Relaxed point defects in MgSnF4 (C2)

Each is one defect in a periodic cell, named by the atoms that it adds and removes. Nearby atoms may have rearranged, and its site needn't be the most stable one. Unless it was free, the lattice is the bulk crystal's, which may come from another functional.

One interstitial P atom (F40Mg10PSn10, charge -3), loosely relaxed in r2SCAN+rVV10:
61
Lattice="-8.1544 -2.7149 4.5852 3.3334 -2.7149 9.2746 -6.5474 8.1447 -0.0347" pbc="T T T"
F -1.227 1.078 0.955
F -5.389 4.85 2.339
Mg -7.339 5.306 2.285
F -9.312 5.672 2.292
F -2.898 2.864 2.407
F -3.019 0.105 3.015
Sn -4.664 1.87 3.248
F -9.632 2.886 3.234
F -0.559 -1.226 3.445
F -7.139 1.562 3.398
F -7.293 -1.219 3.745
F -0.858 1.491 3.737
F -7.374 4.266 3.917
Mg -1.685 -0.012 4.556
Mg -8.253 2.685 4.609
F -2.606 -1.576 5.337
F -9.132 1.139 5.335
F -2.691 3.986 5.325
F -2.79 1.155 5.614
Sn -5.045 4.51 5.603
Sn -11.718 2.383 5.715
F -9.419 3.836 5.71
Sn -5.05 -1.062 5.914
P -12.839 4.81 5.878
F -0.293 -0.017 5.988
F -6.872 2.695 6.044
F -7.034 0.109 6.749
F -6.899 5.538 6.663
Mg -9.099 -0.131 6.783
Mg -2.497 2.607 6.794
Mg -8.874 5.332 6.824
F -4.454 2.891 7.044
F -4.064 -2.234 7.452
F -4.585 5.603 7.494
F -11.061 2.797 7.692
Sn 0.237 -0.736 7.874
F -4.681 0.269 7.867
Sn -6.471 1.81 7.934
F -1.948 -1.116 8.017
F -8.717 1.446 8.042
F -8.601 4.132 8.311
F -2.27 1.566 8.42
Sn -12.975 4.35 8.355
F -6.472 -1.729 8.658
Mg -3.146 0.017 9.133
Mg -9.732 2.738 9.115
Mg -3.341 5.391 9.051
F -4.315 3.865 9.934
F -4.207 -1.379 10.056
F -10.73 4.011 10.159
Sn -6.541 4.583 10.316
Sn -6.219 -0.435 10.358
F -4.267 1.115 10.359
F -1.793 -0.302 10.531
F -8.305 2.739 10.485
F -8.673 0.09 11.368
Mg -4.023 -2.757 11.519
F -2.027 -2.726 11.453
F -6.011 -2.342 11.462
F -10.403 1.58 12.396
Sn -8.142 1.852 12.483

One interstitial P atom (F40Mg10PSn10, charge -1), relaxed in r2SCAN+rVV10:
61
Lattice="-8.1544 -2.7149 4.5852 3.3334 -2.7149 9.2746 -6.5474 8.1447 -0.0347" pbc="T T T"
F -1.138 1.265 0.942
P -3.909 2.568 1.937
Mg -7.44 5.248 2.174
F -5.418 5.662 2.17
F -9.401 5.662 2.341
F -2.362 2.592 2.996
F -3.013 -0.025 3.298
F -7.164 1.402 3.552
F -7.132 4.056 3.625
F -7.203 6.756 3.588
F -7.154 -1.336 3.753
Sn -4.944 1.561 3.997
Mg -1.586 0.038 4.643
Mg -8.199 2.765 4.569
F -2.604 1.376 5.524
F -9.254 4.07 5.505
F -9.303 1.375 5.566
F -2.64 -1.314 5.653
Sn -4.904 -1.029 5.735
Sn -4.627 4.809 5.705
Sn -11.53 2.256 5.768
F -6.866 2.803 6.031
F -6.881 -2.647 6.096
F -0.23 0.105 6.07
F -6.862 0.202 6.665
Mg -8.776 -0.131 6.834
F -6.938 5.625 6.75
Mg -2.364 2.624 6.938
F -4.356 3.008 6.947
Mg -8.922 5.312 6.912
F -4.373 -2.579 7.155
F -4.518 0.107 7.531
F -11.001 2.779 7.734
F -4.507 5.581 7.666
Sn -6.397 2.005 7.904
Sn 0.081 -0.806 8.021
Sn -6.749 -3.407 8.051
F -8.392 -1.605 8.167
F -8.521 1.357 8.233
F -2.125 -1.35 8.279
F -2.152 1.338 8.333
F -8.581 4.046 8.316
Mg -3.336 -0.013 9.07
Mg -9.663 2.714 9.17
Mg -3.258 5.422 9.224
F -4.31 -1.49 10.041
F -4.557 1.179 10.08
F -10.718 1.339 10.119
F -4.262 4.008 10.122
F -10.95 3.859 10.209
Sn -6.411 -0.724 10.403
Sn -0.077 -3.287 10.559
F -2.31 0.079 10.66
F -8.424 2.805 10.695
F -8.538 0.189 11.393
Mg -4.051 -2.86 11.541
F -2.073 -2.736 11.589
F -6.004 -2.436 11.652
F -6.162 0.167 12.318
Sn -8.022 1.912 12.628
F -10.302 1.415 12.812

One interstitial P atom (F40Mg10PSn10, charge +1), loosely relaxed in r2SCAN+rVV10:
61
Lattice="-8.1544 -2.7149 4.5852 3.3334 -2.7149 9.2746 -6.5474 8.1447 -0.0347" pbc="T T T"
F -7.706 6.917 0.961
P -2.924 2.144 1.134
F -5.327 2.894 1.524
F -5.417 5.734 2.053
Mg -7.413 5.314 2.21
F -9.43 5.393 2.314
F -2.404 2.423 2.793
F -3.047 -0.183 3.152
Sn -11.454 4.729 3.405
Sn -5.296 2.086 3.479
F -6.951 3.856 3.518
F -7.172 6.689 3.634
F -7.273 1.294 3.663
Mg -1.662 0.019 4.5
Mg -8.149 2.796 4.676
F -9.415 -1.003 5.444
F -2.714 1.288 5.501
F -9.282 4.09 5.486
F -2.636 -1.311 5.604
Sn -11.318 2.207 5.615
F -2.544 4.004 5.556
Sn -4.732 -0.63 5.744
Sn -4.567 4.8 5.703
F -9.099 1.499 5.831
F -7.027 -2.467 6.037
F -0.331 0.152 5.979
F -6.707 2.822 6.025
F -7.018 5.649 6.641
F -6.719 0.283 6.871
Mg -2.292 2.536 6.908
Mg -9.03 5.349 6.891
F -4.469 -2.373 6.985
F -4.286 2.982 7.012
Mg -8.595 0.045 7.12
F -4.329 0.278 7.635
Sn 0 -0.795 7.74
F -11.05 2.446 7.687
F -4.599 5.586 7.711
Sn -6.726 -3.352 7.908
Sn -6.172 2.139 7.975
F -8.454 -1.606 8.123
F -2.102 -1.339 8.265
F -1.86 1.245 8.3
F -8.788 4.084 8.282
F -8.458 1.357 8.499
Mg -3.142 0.051 9.198
Mg -9.712 2.692 9.17
Mg -3.256 5.367 9.156
F -4.353 1.291 10.081
F -11.07 3.824 10.132
F -4.229 -1.358 10.166
Sn -0.24 -3.535 10.485
Sn -6.33 -0.583 10.46
F -8.589 2.982 10.819
F -8.472 0.299 11.408
Mg -4.107 -2.906 11.48
F -6.089 -2.501 11.53
F -2.154 -2.451 11.457
F -6.117 0.026 12.456
F -10.324 1.316 12.845
F -3.849 -4.13 12.911

One interstitial P atom (F40Mg10PSn10, charge +3), loosely relaxed in r2SCAN+rVV10:
61
Lattice="-8.1544 -2.7149 4.5852 3.3334 -2.7149 9.2746 -6.5474 8.1447 -0.0347" pbc="T T T"
F -7.717 7.034 1.399
F -5.177 3.068 1.45
F -5.253 5.821 2.17
F -9.322 5.315 2.31
F -2.881 2.923 2.461
Mg -7.265 5.395 2.482
F -3.085 -0.345 3.4
Sn -5.148 2.227 3.415
Sn -11.104 4.545 3.442
F -0.61 1.173 3.468
F -6.942 3.742 3.457
F -7.263 1.218 3.781
F -7 6.506 4.014
Mg -1.463 -0.105 4.565
Mg -8.208 2.744 4.631
P -7.267 -1.117 4.921
F -8.839 -1.011 5.27
F -2.721 1.282 5.438
F -9.163 4.225 5.364
F -7.098 -2.584 5.49
Sn -4.389 -0.236 5.821
F -9.221 1.566 5.85
Sn -11.5 1.966 5.827
F -2.51 -1.209 5.883
Sn -5.021 4.661 6.028
F -0.241 0.322 6.092
F -6.748 2.953 6.101
Mg -2.193 2.604 6.745
F -0.425 -2.416 6.907
F -4.449 -2.589 6.986
F -7.118 0.383 7.006
Mg -8.963 5.287 6.964
Mg -9.094 0.064 7.16
F -4.222 2.841 7.185
F -4.478 0.193 7.837
F -11.12 2.88 7.81
F -1.858 1.092 8.041
F -4.709 5.132 8.047
Sn -0.188 -0.593 8.055
Sn -6.772 2.132 8.12
Sn -6.019 -3.536 8.176
F -8.528 3.801 8.161
F -1.997 3.743 8.334
F -2.214 -1.439 8.488
F -8.792 1.316 8.61
Mg -3.754 3.711 8.976
Mg -3.158 0.21 9.24
Mg -9.755 2.825 9.375
F -4.21 -3.736 9.861
F -3.84 1.966 9.874
F -10.849 1.544 10.326
F -4.271 -0.862 10.4
Sn -6.628 -0.79 10.362
Sn -0.129 -3.519 10.672
F -8.444 3.106 10.892
F -8.433 0.359 11.206
Mg -4.057 -2.533 11.338
F -6.004 -2.516 11.485
F -2.107 -2.288 11.499
F -6.274 0.02 12.429
F -4.124 -4.231 12.635

One interstitial P atom (F40Mg10PSn10, charge -2, atomic moments summing to 0.6 μB), loosely relaxed in r2SCAN+rVV10:
61
Lattice="-8.1544 -2.7149 4.5852 3.3334 -2.7149 9.2746 -6.5474 8.1447 -0.0347" pbc="T T T"
F -1.164 1.246 0.983
P -3.962 2.481 2.031
Mg -7.465 5.283 2.178
F -5.391 5.581 2.163
F -9.404 5.531 2.373
F -2.366 2.569 3.034
F -2.904 -0.083 3.26
Sn -11.236 4.713 3.276
F -7.045 1.443 3.61
F -7.13 6.76 3.584
F -7.139 4.083 3.662
F -7.245 -1.259 3.795
Sn -4.888 1.892 4.304
Mg -1.543 0.041 4.626
Mg -8.203 2.753 4.585
F -9.287 1.329 5.546
F -9.289 4.069 5.471
F -2.635 4.071 5.53
F -2.659 -1.285 5.621
F -2.54 1.403 5.563
Sn -4.786 4.638 5.557
Sn -4.95 -0.928 5.661
Sn -11.563 2.138 5.709
F -0.143 0.056 6.03
F -6.909 -2.681 6.097
F -6.964 2.856 6.146
F -6.865 0.24 6.679
F -6.985 5.606 6.66
Mg -8.77 -0.141 6.861
Mg -8.974 5.326 6.881
Mg -2.367 2.68 6.994
F -4.403 -2.582 7.111
F -4.369 3.055 7.113
F -4.504 0.108 7.511
F -11.056 2.728 7.699
F -4.613 5.64 7.651
Sn 0.215 -0.915 7.948
Sn -6.623 -3.472 8.033
Sn -6.456 2.048 8.027
F -8.38 -1.549 8.214
F -2.134 -1.358 8.243
F -8.572 1.37 8.207
F -8.608 4.023 8.255
F -2.185 1.391 8.41
Mg -3.335 -0.026 9.052
Mg -9.715 2.736 9.165
Mg -3.288 5.41 9.201
F -4.353 -1.465 10.036
F -4.486 1.175 10.101
F -4.22 3.975 10.099
F -10.835 3.97 10.161
Sn -6.466 -0.736 10.396
Sn -0.137 -2.853 10.528
F -8.402 2.6 10.599
F -2.296 -0.142 10.653
F -2.064 -2.943 11.436
Mg -3.997 -2.814 11.543
F -8.516 0.115 11.454
F -5.981 -2.422 11.683
F -6.129 0.13 12.319
F -10.286 1.486 12.781

One interstitial P atom (F40Mg10PSn10, atomic moments summing to 0.6 μB), loosely relaxed in r2SCAN+rVV10:
61
Lattice="-8.1544 -2.7149 4.5852 3.3334 -2.7149 9.2746 -6.5474 8.1447 -0.0347" pbc="T T T"
F -1.137 1.295 0.946
F -5.595 2.894 1.438
P -3.864 2.647 1.934
Mg -7.392 5.229 2.196
F -5.395 5.695 2.156
F -9.373 5.611 2.329
F -2.399 2.648 2.995
F -3.052 -0.042 3.263
F -7.187 1.338 3.584
F -7.086 4.025 3.629
F -7.216 6.74 3.598
F -7.106 -1.379 3.715
Sn -4.964 1.429 3.863
Mg -1.624 0.024 4.633
Mg -8.176 2.763 4.571
F -2.692 1.344 5.504
F -9.256 4.037 5.535
F -2.669 -1.339 5.645
F -9.306 1.385 5.58
Sn -11.427 2.341 5.716
Sn -4.619 4.81 5.725
Sn -4.899 -1.025 5.821
F -6.834 2.779 6.019
F -6.852 -2.586 6.097
F -0.299 0.117 6.088
F -6.844 0.205 6.687
F -6.932 5.666 6.758
Mg -8.766 -0.129 6.855
Mg -2.375 2.595 6.922
Mg -8.906 5.309 6.918
F -4.357 3 6.957
F -4.383 -2.587 7.137
F -4.511 0.092 7.579
F -10.992 2.768 7.71
F -4.516 5.601 7.683
Sn -6.403 2.035 7.914
Sn 0.058 -0.76 7.995
Sn -6.785 -3.393 8.062
F -8.44 -1.607 8.173
F -8.518 1.347 8.239
F -2.136 -1.361 8.298
F -2.119 1.314 8.32
F -8.561 4.022 8.296
Mg -3.306 -0.005 9.106
Mg -9.669 2.708 9.155
Mg 3.286 -2.699 9.268
F -4.295 -1.46 10.089
F -4.535 1.184 10.094
F -10.709 1.331 10.123
F -10.964 3.848 10.182
F -4.277 4.03 10.154
Sn -6.381 -0.666 10.421
Sn -0.017 -3.466 10.517
F -8.397 2.85 10.659
F -8.547 0.233 11.403
Mg -4.095 -2.89 11.524
F -2.108 -2.704 11.54
F -6.049 -2.462 11.617
F -6.154 0.149 12.346
Sn -8.12 1.961 12.612
F -10.325 1.397 12.827

One interstitial P atom (F40Mg10PSn10, charge +2, atomic moments summing to 0.7 μB), loosely relaxed in r2SCAN+rVV10:
61
Lattice="-8.1544 -2.7149 4.5852 3.3334 -2.7149 9.2746 -6.5474 8.1447 -0.0347" pbc="T T T"
F -1.292 1.603 0.884
F -7.72 6.901 0.94
P -2.908 2.022 1.125
F -5.268 2.917 1.537
F -5.328 5.772 2.046
Mg -7.373 5.321 2.202
F -9.435 5.456 2.261
F -2.441 2.463 2.721
F -3.037 -0.182 3.142
F -9.492 2.791 3.197
Sn -5.337 2.115 3.508
F -6.989 3.85 3.532
F -7.145 6.69 3.609
F -7.295 1.278 3.674
Mg -1.667 -0.023 4.507
Mg -8.201 2.759 4.69
F -2.746 1.243 5.486
F -2.644 -1.386 5.57
F -9.46 3.93 5.616
Sn -11.351 2.313 5.699
Sn -4.55 4.823 5.684
Sn -4.713 -0.611 5.759
F -9.156 1.387 5.782
F -7.053 -2.453 6.041
F -0.326 0.152 5.953
F -6.777 2.808 6.048
F -7.033 5.626 6.602
F -6.697 0.294 6.909
Mg -2.297 2.507 6.876
Mg -9.042 5.327 6.914
F -4.481 -2.378 7.006
F -4.303 2.969 6.973
Mg -8.575 0.059 7.142
F -4.311 0.296 7.646
Sn -0.008 -0.809 7.688
F -11.027 2.542 7.712
F -4.584 5.579 7.695
Sn -6.741 -3.249 7.941
Sn -6.168 2.162 7.981
F -8.506 -1.593 8.119
F -2.092 -1.34 8.255
F -1.815 1.232 8.27
F -8.718 4.112 8.342
F -8.462 1.397 8.482
Mg -3.245 5.34 9.138
Mg -3.103 0.062 9.203
Mg -9.695 2.722 9.188
F -10.687 1.301 10.137
F -4.313 1.305 10.085
F -11.056 3.84 10.135
F -4.199 -1.335 10.195
Sn -0.223 -3.558 10.515
Sn -6.293 -0.57 10.46
F -8.535 3.059 10.804
F -8.488 0.343 11.357
Mg -4.089 -2.905 11.491
F -6.084 -2.481 11.54
F -2.127 -2.447 11.466
Sn -8.165 2.016 12.632
F -10.315 1.275 12.847
F -3.799 -4.182 12.885

One interstitial O atom (F40Mg10OSn10, charge -2), loosely relaxed in r2SCAN+rVV10:
61
Lattice="-8.1544 -2.7149 4.5852 3.3334 -2.7149 9.2746 -6.5474 8.1447 -0.0347" pbc="T T T"
F -1.219 1.371 0.94
Sn -3.615 4.497 1.082
O -5.092 3.059 1.439
F -5.349 5.748 2.039
Mg -7.324 5.427 2.244
F -2.731 3.114 2.54
F -9.282 5.563 2.485
F -2.831 0.312 3.096
Sn -4.986 2.194 3.255
Sn -11.375 4.58 3.436
F -4.639 -1.398 3.533
F -7.121 1.544 3.491
F -0.475 -1.229 3.596
F -7.325 -1.166 3.697
F -6.973 4.125 3.661
Mg -1.491 0.149 4.543
Mg -8.175 2.835 4.553
F -9.1 1.4 5.436
F -2.692 4.103 5.433
F -9.199 4.193 5.416
F -2.603 -1.223 5.471
F -2.71 1.296 5.601
Sn -4.629 -0.322 5.669
Sn -4.94 4.649 5.736
F -6.818 -2.588 5.946
F -0.215 0.141 6.078
F -6.774 2.95 6.083
F -7.001 5.687 6.701
Mg -8.965 0.023 6.818
F -6.962 0.317 6.796
Mg -2.452 -2.697 6.867
F -4.417 -2.303 6.865
Mg -2.394 2.728 6.865
F -4.395 2.996 6.983
F -11.232 3.043 7.658
F -4.687 5.608 7.68
Sn -6.287 -3.366 7.82
F -4.541 0.322 7.812
Sn 0.135 -0.795 7.979
Sn -6.475 1.967 8.014
F -2.165 -1.167 8.152
F -8.693 1.55 8.151
F -8.614 -1.195 8.292
F -2.141 1.542 8.347
F -8.761 4.214 8.279
Mg -9.81 2.834 9.133
Mg 3.234 -2.595 9.249
Mg -3.171 0.162 9.271
F -4.287 -1.284 10.102
F -4.293 4.117 10.144
F -4.334 -4.075 10.18
F -4.36 1.364 10.206
Sn -6.515 -0.688 10.357
Sn -0.194 -3.576 10.75
F -8.414 2.717 10.66
F -8.578 0.1 11.238
F -2.099 -2.285 11.277
Mg -4.05 -2.715 11.501
F -6.055 -2.424 11.579
F -6.105 0.136 12.252
F -10.377 1.571 12.684

One interstitial O atom (F40Mg10OSn10), loosely relaxed in r2SCAN+rVV10:
61
Lattice="-8.1544 -2.7149 4.5852 3.3334 -2.7149 9.2746 -6.5474 8.1447 -0.0347" pbc="T T T"
F -1.172 1.391 0.89
F -7.533 6.818 1.04
F -4.982 3.048 1.487
Sn -3.423 4.467 1.609
F -5.184 5.591 2.235
Mg -7.319 5.257 2.265
F -9.262 5.566 2.434
F -2.809 2.859 2.667
F -3.105 0.015 3.17
Sn -5.078 1.785 3.573
F -6.961 3.871 3.566
F -7.127 -1.407 3.664
Sn -11.506 4.322 3.681
F -7.108 6.699 3.692
F -7.255 1.278 3.762
O -11.691 2.412 4.452
Mg -1.699 0.023 4.583
Mg -8.258 2.774 4.579
F -2.72 1.462 5.335
F -9.277 4.156 5.397
F -2.684 4.175 5.643
F -2.702 -1.246 5.71
F -9.467 1.471 5.744
Sn -4.918 -0.919 5.77
Sn -4.836 4.734 5.854
F -0.337 0.212 6.038
F -6.871 -2.558 6.104
F -6.937 2.872 6.068
F -7.035 0.287 6.698
F -0.467 -2.362 6.808
Mg -8.952 -0.142 6.908
Mg -2.433 2.592 6.869
F -4.461 2.895 6.939
Mg -8.957 5.287 6.905
F -4.445 -2.601 6.995
F -4.675 -0.055 7.706
F -4.576 5.489 7.747
F -11.012 2.774 7.786
Sn -0.196 -0.56 8.016
F -2.162 1.003 7.979
Sn -6.608 2 7.952
Sn -6.716 -3.277 8.078
F -8.563 -1.613 8.127
F -8.565 3.868 8.156
F -2.265 4.007 8.302
F -2.264 -1.514 8.431
F -8.719 1.257 8.36
Mg -3.316 -0.026 9.144
Mg 3.251 -2.67 9.279
Mg -9.677 2.772 9.325
F -4.204 1.374 10.049
F -4.358 -4.073 10.127
F -4.307 -1.253 10.315
Sn -6.528 -0.708 10.433
Sn -6.593 4.445 10.505
F -8.311 2.994 10.701
F -8.607 0.303 11.246
F -2.163 -2.395 11.408
Mg -4.142 -2.84 11.576
F -6.125 -2.444 11.637
F -6.113 0.195 12.263

One interstitial O atom (F40Mg10OSn10, charge +2), loosely relaxed in r2SCAN+rVV10:
61
Lattice="-8.1544 -2.7149 4.5852 3.3334 -2.7149 9.2746 -6.5474 8.1447 -0.0347" pbc="T T T"
Mg -0.158 0.024 0.083
F -1.086 1.369 1.028
Sn -3.22 4.109 1.364
F -5.095 3.17 1.635
Mg -7.596 5.241 2.35
F -9.504 5.516 2.37
F -2.7 2.631 2.639
F -3.008 -0.094 3.18
F -9.452 2.783 3.187
Sn -5.211 1.927 3.604
F -6.915 3.907 3.605
Sn -11.738 4.769 3.555
F -7.001 6.686 3.593
F -7.288 1.298 3.686
Mg -1.647 -0.013 4.567
Mg -8.219 2.801 4.68
F -12.095 3.082 5.299
F -9.229 4.202 5.423
F -2.609 3.946 5.494
F -2.792 1.237 5.56
F -2.627 -1.299 5.666
Sn -4.615 4.72 5.693
Sn -4.681 -0.587 5.824
F -9.318 1.561 5.893
F -6.923 -2.758 6.084
F -0.389 0.136 6.105
F -6.835 2.756 6.068
F -6.989 5.682 6.639
F -6.883 0.193 6.862
Mg -9.015 5.336 6.905
Mg -8.829 -0.138 7.006
Mg -2.395 2.559 6.95
F -4.423 3.015 7.009
F -4.422 -2.309 7.115
Sn 0.202 -0.869 7.724
F -11.303 2.418 7.707
F -4.47 0.207 7.775
F 1.663 -2.355 7.938
Sn -6.415 2.001 7.974
Sn -6.641 -3.04 8.078
F -8.439 -1.611 8.248
F -8.795 4.026 8.247
F -2.379 4.189 8.158
F -1.796 -1.273 8.371
F -8.607 1.28 8.396
F -2.244 1.428 8.439
O 0.394 0.522 8.963
Mg -9.737 2.671 9.195
Mg -3.155 0.029 9.287
F -4.238 -1.42 10.193
F -11.075 3.785 10.157
F -4.334 3.964 10.243
F -4.488 1.082 10.335
Sn -6.36 -0.472 10.532
Sn -0.146 -3.592 10.55
F -8.545 3.055 10.765
Mg -4.108 -2.936 11.515
F -6.171 -2.71 11.5
F -2.127 -2.367 11.457
F -8.576 0.359 11.5
F -3.828 -4.165 12.939

One interstitial O atom (F40Mg10OSn10, charge -1, atomic moments summing to 0.9 μB), loosely relaxed in r2SCAN+rVV10:
61
Lattice="-8.1544 -2.7149 4.5852 3.3334 -2.7149 9.2746 -6.5474 8.1447 -0.0347" pbc="T T T"
F -7.739 6.936 1.024
F -5.208 3.025 1.321
F -5.342 5.711 2.135
Mg -7.348 5.351 2.276
F -2.705 3.158 2.404
F -9.385 5.467 2.436
Sn -4.487 1.697 2.828
F -2.967 -0.239 3.149
F -7.052 6.813 3.627
F -7.076 1.299 3.653
F -7.039 4.091 3.654
Mg -8.054 2.757 4.526
Mg -8.164 -2.664 4.615
Mg -1.566 0.033 4.606
F -9.031 -1.153 5.354
F -2.806 1.255 5.482
F -9.229 4.034 5.546
F -2.713 4.055 5.536
F -2.572 -1.339 5.64
F -9.161 1.496 5.55
Sn -11.261 2.147 5.714
Sn -4.753 -0.719 5.785
Sn -4.925 4.752 5.891
F -0.156 0.255 5.968
F -6.822 -2.605 6.106
F -6.847 2.965 6.185
Mg -8.884 -0.008 6.835
F -6.914 0.326 6.761
Mg -2.481 2.574 6.864
F -4.386 -2.467 7.028
F -4.469 2.911 7.008
Mg -8.92 5.333 6.951
F -0.382 -2.419 7.057
F -4.587 0.156 7.712
F -11.053 2.972 7.666
F -4.543 5.466 7.806
Sn -6.477 -3.467 7.995
Sn -6.45 1.982 8.037
F -8.777 -1.355 8.164
F -2.186 1.293 8.223
F -8.673 1.455 8.225
F -2.243 -1.289 8.311
F -2.242 4.008 8.3
Sn -0.121 -0.668 8.406
F -8.66 4.114 8.425
Mg -3.312 0.093 9.249
Mg -9.801 2.76 9.225
F -4.349 1.459 10.085
O -0.207 -1.761 10.199
F -10.971 3.956 10.19
F -4.227 -1.34 10.251
Sn -6.636 4.406 10.426
Sn -6.601 -0.936 10.506
F -8.456 2.678 10.705
F -2.055 -2.947 11.361
F -8.633 0.169 11.405
Mg -4.029 -2.87 11.623
F -5.981 -2.556 11.691
F -6.234 0.048 12.405
Sn -8.218 1.876 12.658
F -3.605 -4.282 12.896

One interstitial O atom (F40Mg10OSn10, charge +1, atomic moments summing to 0.8 μB), loosely relaxed in r2SCAN+rVV10:
61
Lattice="-8.1544 -2.7149 4.5852 3.3334 -2.7149 9.2746 -6.5474 8.1447 -0.0347" pbc="T T T"
F -1.201 1.343 0.922
F -7.563 6.802 1.022
F -4.969 3.098 1.405
F -5.185 5.568 2.227
Mg -7.352 5.248 2.288
F -9.332 5.575 2.501
F -2.838 2.901 2.654
F -3.018 0.06 3.13
Sn -5.096 1.839 3.569
F -7.003 3.873 3.581
F -7.068 -1.378 3.728
F -7.107 6.696 3.666
F -7.266 1.307 3.756
O -11.7 2.513 4.44
Mg -8.197 -2.652 4.602
Mg -1.68 0.014 4.592
Mg -8.302 2.781 4.578
F -2.796 1.395 5.337
F -9.363 4.167 5.375
F -2.733 4.126 5.585
F -2.678 -1.27 5.72
F -9.51 1.464 5.699
Sn -4.878 -0.893 5.82
Sn -4.873 4.772 5.869
F -0.312 0.168 6.028
F -6.857 -2.612 6.105
F -7.013 2.893 6.094
Sn -11.579 1.801 6.181
F -7.032 0.283 6.695
Mg -2.499 2.573 6.821
F -0.453 -2.402 6.859
Mg -8.965 -0.148 6.913
Mg -8.964 5.258 6.933
F -4.442 -2.577 7.041
F -4.498 2.915 6.956
F -4.651 -0.019 7.73
F -10.997 2.832 7.756
F -4.535 5.492 7.768
Sn -0.201 -0.562 8.005
F -2.148 1.054 7.984
Sn -6.622 2 7.952
Sn -6.702 -3.301 8.075
F -8.546 -1.603 8.146
F -8.736 1.268 8.344
F -8.571 3.89 8.264
F -2.235 -1.476 8.423
Mg -3.269 0.015 9.172
Mg -9.704 2.736 9.341
F -4.239 1.37 10.075
F -10.884 4.037 10.151
F -4.252 -1.259 10.319
Sn -6.434 -0.797 10.338
Sn -6.484 4.521 10.517
F -8.412 2.775 10.915
F -8.638 0.197 11.157
F -2.121 -2.394 11.438
Mg -4.097 -2.853 11.608
F -6.077 -2.435 11.642
F -6.209 0.266 12.209
Sn -8.123 1.505 12.686
F -10.292 1.377 12.792

One interstitial Cu atom (CuF40Mg10Sn10, charge +1), loosely relaxed in r2SCAN+rVV10:
61
Lattice="-8.1544 -2.7149 4.5852 3.3334 -2.7149 9.2746 -6.5474 8.1447 -0.0347" pbc="T T T"
Mg -6.579 8.095 -0.003
Cu -2.846 1.705 0.815
F -7.678 6.804 0.982
F -5.247 2.772 1.455
F -5.368 5.668 2.211
Mg -7.37 5.289 2.291
F -9.401 5.6 2.413
F -2.702 2.913 2.456
F -2.97 0.093 3.062
Sn -5.141 2.002 3.408
F -6.966 3.872 3.586
F -7.2 1.248 3.714
F -7.164 6.733 3.66
Mg -1.691 0.017 4.533
Mg -8.158 2.743 4.626
F -2.675 -1.399 5.548
F -2.838 1.221 5.536
F -9.045 -1.305 5.58
F -9.145 1.372 5.647
F -9.437 3.897 5.579
F -2.589 4.037 5.609
Sn -4.78 -0.68 5.845
Sn -11.221 2.122 5.828
Sn -4.65 4.823 5.839
F -6.857 -2.639 6.072
F -0.41 0.2 6.058
F -6.873 2.901 6.117
F -7.066 5.75 6.723
F -6.847 0.308 6.868
Mg -2.406 2.509 6.907
Mg -9.045 5.259 6.886
F -4.462 -2.445 7.047
Mg -8.785 -0.036 7.039
F -4.4 2.924 6.989
F -4.463 0.212 7.736
F -11.03 2.826 7.763
F -4.522 5.52 7.782
Sn -0.327 -0.635 7.884
Sn -6.666 -3.403 7.999
Sn -6.395 2.099 7.998
F -2.309 -1.393 8.24
F -1.929 1.098 8.204
F -8.576 -1.501 8.252
F -8.646 4.055 8.325
F -8.618 1.392 8.364
F -2.25 3.917 8.353
Mg -9.73 2.751 9.238
Mg -3.246 0.009 9.277
F -4.364 1.287 10.172
F -11.026 3.879 10.216
F -4.274 -1.384 10.265
Sn -0.073 -3.596 10.492
Sn -6.396 -0.678 10.508
F -8.461 2.938 10.76
F -8.586 0.273 11.437
F -2.117 -2.529 11.491
Mg -4.115 -2.917 11.603
F -6.132 -2.51 11.64
F -6.13 0.079 12.43
Sn -8.337 2.015 12.704
F -3.629 -4.339 12.862

One interstitial Cu atom (CuF40Mg10Sn10, charge +3), loosely relaxed in r2SCAN+rVV10:
61
Lattice="-8.1544 -2.7149 4.5852 3.3334 -2.7149 9.2746 -6.5474 8.1447 -0.0347" pbc="T T T"
Cu -2.957 1.355 1.04
F -5.299 2.664 1.471
Mg -7.408 5.381 2.208
F -5.373 5.63 2.187
F -2.711 2.979 2.274
F -9.465 5.715 2.389
F -2.882 0.217 2.683
F -9.405 2.867 3.136
Sn -5.151 2.524 3.523
F -7.168 6.833 3.524
F -6.979 1.298 3.635
F -6.916 3.924 3.558
Mg -1.697 0.052 4.46
Mg -8.108 2.746 4.596
F -2.655 -1.416 5.456
F -9.042 -1.253 5.532
F -2.917 1.183 5.508
F -9.088 1.367 5.533
F -2.576 4.013 5.606
F -9.344 3.876 5.667
Sn -4.704 -0.603 5.798
Sn -11.094 2.218 5.756
Sn -4.578 4.95 5.845
F -6.866 -2.705 6.028
F -0.508 0.157 6.145
F -6.799 2.869 6.101
F -0.467 -2.384 6.85
F -6.771 0.348 6.92
Mg -2.409 2.443 6.921
Mg -9.007 5.314 6.902
F -4.425 -2.371 7.037
Mg -8.747 0.008 6.972
F -4.425 2.952 7.061
F -4.435 0.379 7.724
F -10.963 2.904 7.714
F -4.504 5.653 7.763
Sn -6.618 -3.427 7.956
Sn -0.278 -0.643 7.977
Sn -6.271 2.097 7.952
F -2.302 -1.352 8.244
F -8.542 1.537 8.217
F -8.65 -1.355 8.306
F -1.803 1.05 8.278
F -2.296 3.899 8.352
F -8.504 4.2 8.56
Mg -9.724 2.722 9.208
Mg 3.268 -2.728 9.297
Mg -3.303 -0.019 9.311
F -4.384 1.345 10.132
F -4.57 4.135 10.086
F -11.006 3.862 10.241
F -4.366 -1.426 10.311
Sn -6.863 4.308 10.286
Sn -6.551 -0.691 10.553
F -8.363 2.783 10.656
F -1.953 -2.869 11.176
F -8.593 0.212 11.483
Mg -3.931 -2.911 11.576
F -6.433 -2.458 11.849
F -3.542 -4.382 12.827
Sn -8.422 1.994 12.764
